Relaxed structures: Fmmm Rb2P3(001) on P21/c TaON(11-1)

2 cells of Rb2P3(001) on 2 of TaON(11-1), with [110] along [101]; the film is strained by +0.9% and −4.2% in the plane and +1.2% along its normal. The learned potential PET-MAD placed the film on the substrate, for up to three pairs of terminations. DFT then relaxed up to 6 Å on each side of the interface, with the rest of the substrate held and the rest of the film rigid, and the same atoms of each slab alone.

The interface (48 N, 48 O, 48 P, 32 Rb and 48 Ta atoms), relaxed in r2SCAN+rVV10:
224
Lattice="6.5438 0 0 -0.3362 12.6887 0 0 0 64" pbc="T T F"
O 4.089 2.143 7.41
O 0.649 8.487 7.41
N 1.186 1.317 7.707
N 4.29 7.661 7.707
N 5.754 4.385 7.752
N 2.314 10.729 7.752
O 5.665 0.135 8.166
Ta 5.869 2.36 8.177
O 2.225 6.479 8.166
Ta 2.429 8.705 8.177
Ta 4.271 5.789 8.42
Ta 0.831 12.133 8.42
O 2.901 4.214 8.459
O 6.005 10.558 8.459
Ta 0.931 5.063 8.723
Ta 4.035 11.407 8.723
Ta 2.66 2.187 8.755
Ta 5.764 8.532 8.755
N 3.007 0.143 9.189
N 6.111 6.487 9.189
N 0.81 3.153 9.427
N 3.914 9.498 9.427
O 4.774 2.341 9.775
O 1.334 8.686 9.775
O 3.967 6.031 10.351
O 0.528 12.375 10.351
N 1.282 5.365 10.74
N 4.386 11.709 10.74
N 2.562 2.02 10.925
N 5.666 8.365 10.925
Ta 5.969 6.264 11.23
Ta 2.529 12.609 11.23
O 5.7 4.272 11.44
O 2.26 10.617 11.44
Ta 1.175 3.397 11.471
Ta 4.279 9.741 11.471
Ta 4.399 2.723 11.697
Ta 0.959 9.067 11.697
O 6.407 1.862 11.783
O 2.967 8.206 11.783
Ta 2.67 6.247 11.97
Ta 5.774 12.591 11.97
N 3.019 4.136 12.226
N 6.123 10.48 12.226
N 4.255 0.787 12.453
N 0.815 7.132 12.453
O 1.554 0.071 12.784
O 4.658 6.415 12.784
O 0.877 3.72 13.457
O 3.981 10.065 13.457
N 4.733 3.007 13.791
N 1.293 9.351 13.791
N 2.523 6.002 14.022
N 5.626 12.346 14.022
Ta 2.867 3.895 14.279
Ta 5.971 10.239 14.279
O 2.597 1.918 14.509
O 5.701 8.262 14.509
Ta 4.587 1.079 14.552
Ta 1.147 7.424 14.552
Ta 1.284 0.358 14.754
O 6.378 5.863 14.797
Ta 4.388 6.702 14.754
O 2.938 12.207 14.797
Ta 6.108 3.886 15.028
Ta 2.668 10.23 15.028
N 6.453 1.779 15.285
N 3.013 8.124 15.285
N 4.243 4.774 15.515
N 0.803 11.119 15.515
O 1.554 4.061 15.849
O 4.658 10.405 15.849
O 4.317 1.366 16.522
O 0.877 7.71 16.522
N 1.629 0.652 16.856
N 4.733 6.997 16.856
N 5.963 3.648 17.087
N 2.523 9.992 17.087
Ta 6.307 1.541 17.343
Ta 2.867 7.885 17.343
Ta 4.587 5.069 17.617
O 2.597 5.908 17.574
Ta 1.147 11.414 17.617
O 5.701 12.252 17.574
Ta 1.284 4.348 17.819
Ta 4.388 10.692 17.819
O 3.274 3.509 17.862
O -0.166 9.853 17.862
Ta 3.004 1.532 18.093
Ta 6.108 7.876 18.093
N -0.091 5.769 18.35
N 3.013 12.114 18.35
N 1.139 2.42 18.58
N 4.243 8.765 18.58
O 4.994 1.707 18.914
O 1.554 8.051 18.914
O 4.317 5.356 19.587
O 0.877 11.701 19.587
N 1.633 4.654 19.918
N 4.735 10.996 19.913
N 2.856 1.283 20.163
N 5.961 7.622 20.164
Ta 6.316 5.532 20.385
Ta 2.877 11.873 20.38
O 6.01 3.567 20.591
O 2.576 9.91 20.593
Ta 1.476 2.704 20.653
Ta 4.581 9.045 20.652
Ta 4.702 2.026 20.897
Ta 1.27 8.368 20.897
O 0.176 1.16 20.953
O 3.283 7.501 20.959
Ta 3.017 5.487 21.148
Ta 6.116 11.839 21.136
N -0.125 9.753 21.438
N 3.311 3.408 21.463
N 4.595 0.055 21.642
N 1.16 6.399 21.652
O 5.033 5.711 22.036
O 1.588 12.057 22.018
O 1.109 3.111 22.613
O 4.23 9.448 22.619
N 5.049 2.287 22.959
N 1.62 8.665 22.967
N 2.878 5.282 23.217
N 5.987 11.629 23.196
Ta 4.921 0.348 23.616
Ta 3.195 3.259 23.625
Ta 1.493 6.713 23.618
Ta -0.246 9.597 23.581
O 6.048 7.569 23.828
O 2.949 1.213 23.868
Ta 4.722 5.99 23.942
Ta 1.292 12.324 23.92
Ta -0.021 3.029 24.173
Ta 3.101 9.419 24.196
O 3.316 11.647 24.23
O 0.233 5.376 24.364
N 0.107 1.037 24.622
N 3.221 7.403 24.617
N 4.723 4.107 24.689
N 1.249 10.462 24.716
O 1.788 3.287 25.002
O 4.929 9.64 25
Rb 0.844 4.932 27.238
Rb -0.183 10.821 27.255
P 3.912 4.912 28.767
P 3.379 11.333 28.765
P 2.575 3.614 29.848
P 4.749 12.611 29.826
P 5.127 6.275 29.894
P 2.186 9.961 29.903
Rb 1.902 0.448 30.883
Rb 5.738 3.107 30.915
Rb 1.894 6.763 30.891
Rb 5.414 9.477 30.928
P 2.487 3.617 31.978
P 5.112 6.244 32.033
P 2.196 10.008 32.04
P 4.822 12.631 31.96
P 3.739 4.958 33.116
P 3.571 11.302 33.116
Rb 0.471 4.951 34.619
Rb 0.302 11.296 34.619
Rb 3.821 1.782 34.671
Rb 3.653 8.127 34.671
P 0.553 1.784 36.168
P 0.385 8.128 36.168
P 5.816 0.441 37.258
P 1.843 3.116 37.26
P 5.648 6.785 37.258
P 1.675 9.46 37.26
Rb 5.169 3.584 38.33
Rb 2.32 6.32 38.331
Rb 5.001 9.928 38.33
Rb 2.152 12.664 38.331
P 5.813 0.444 39.404
P 1.843 3.115 39.404
P 5.645 6.788 39.404
P 1.675 9.459 39.404
P 0.551 1.786 40.491
P 0.383 8.13 40.491
Rb 3.826 1.779 41.993
Rb 0.466 4.954 42.046
Rb 3.658 8.124 41.993
Rb 0.297 11.299 42.046
P 3.741 4.956 43.542
P 3.573 11.3 43.542
P 2.46 3.613 44.633
P 5.031 6.288 44.635
P 2.292 9.957 44.633
P 4.863 12.633 44.635
Rb 1.981 0.412 45.705
Rb 5.676 3.148 45.706
Rb 1.813 6.756 45.705
Rb 5.508 9.492 45.706
P 2.457 3.616 46.779
P 5.031 6.287 46.778
P 2.289 9.96 46.779
P 4.863 12.631 46.778
P 3.739 4.958 47.866
P 3.571 11.302 47.866
Rb 3.821 1.782 49.421
Rb 0.471 4.951 49.368
Rb 3.653 8.127 49.421
Rb 0.302 11.296 49.368
P 0.553 1.784 50.917
P 0.385 8.128 50.917
P 5.792 0.468 52.014
P 1.87 3.084 52.021
P 5.624 6.812 52.014
P 1.702 9.428 52.021
Rb 5.187 3.616 53.078
Rb 2.305 6.284 53.074
Rb 5.019 9.96 53.078
Rb 2.137 12.629 53.074
P 5.811 0.464 54.159
P 1.839 3.094 54.166
P 5.643 6.808 54.159
P 1.671 9.439 54.166
P 0.555 1.777 55.256
P 0.387 8.122 55.256
Rb 3.827 1.751 56.532
Rb 3.659 8.095 56.532

The strained slab of Fmmm Rb2P3(001) alone (48 P and 32 Rb atoms), relaxed in r2SCAN+rVV10:
80
Lattice="6.5438 0 0 -0.3362 12.6887 0 0 0 43.2" pbc="T T F"
Rb 0.456 4.887 7.202
Rb 0.29 11.24 7.202
P 3.742 4.955 8.345
P 3.576 11.299 8.346
P 5.004 6.318 9.441
P 4.834 12.666 9.442
P 2.488 3.599 9.456
P 2.316 9.948 9.456
Rb 2.01 0.441 10.544
Rb 1.842 6.786 10.541
Rb 5.646 3.133 10.563
Rb 5.477 9.477 10.559
P 2.42 3.667 11.608
P 5.072 6.256 11.596
P 2.255 10.008 11.608
P 4.907 12.598 11.597
P 3.742 4.971 12.699
P 3.574 11.315 12.699
Rb 0.474 4.964 14.202
Rb 0.306 11.308 14.202
Rb 3.825 1.795 14.254
Rb 3.657 8.139 14.254
P 0.556 1.796 15.751
P 0.388 8.141 15.751
P 5.819 0.453 16.841
P 1.846 3.129 16.843
P 5.651 6.798 16.841
P 1.678 9.473 16.843
Rb 5.172 3.596 17.913
Rb 2.323 6.332 17.914
Rb 5.004 9.941 17.913
Rb 2.155 12.677 17.914
P 5.816 0.456 18.988
P 1.846 3.127 18.986
P 5.648 6.8 18.988
P 1.678 9.472 18.986
P 0.554 1.798 20.074
P 0.386 8.143 20.074
Rb 3.83 1.792 21.576
Rb 0.469 4.967 21.629
Rb 3.662 8.136 21.576
Rb 0.301 11.311 21.629
P 3.744 4.969 23.125
P 3.576 11.313 23.125
P 2.463 3.625 24.216
P 5.034 6.301 24.218
P 2.295 9.97 24.216
P 4.866 12.645 24.218
Rb 1.985 0.424 25.288
Rb 5.679 3.16 25.288
Rb 1.817 6.768 25.288
Rb 5.511 9.504 25.288
P 2.46 3.628 26.362
P 5.034 6.3 26.361
P 2.292 9.973 26.362
P 4.866 12.644 26.361
P 3.742 4.971 27.449
P 3.574 11.315 27.449
Rb 3.825 1.795 29.004
Rb 0.474 4.964 28.951
Rb 3.657 8.139 29.004
Rb 0.306 11.308 28.951
P 0.556 1.796 30.5
P 0.388 8.141 30.5
P 5.796 0.48 31.597
P 1.873 3.096 31.604
P 5.628 6.824 31.597
P 1.705 9.44 31.604
Rb 5.19 3.628 32.661
Rb 2.308 6.297 32.657
Rb 5.022 9.973 32.661
Rb 2.14 12.641 32.657
P 5.814 0.477 33.742
P 1.843 3.107 33.749
P 5.646 6.821 33.742
P 1.674 9.451 33.749
P 0.559 1.79 34.839
P 0.39 8.134 34.839
Rb 3.83 1.764 36.115
Rb 3.662 8.108 36.115
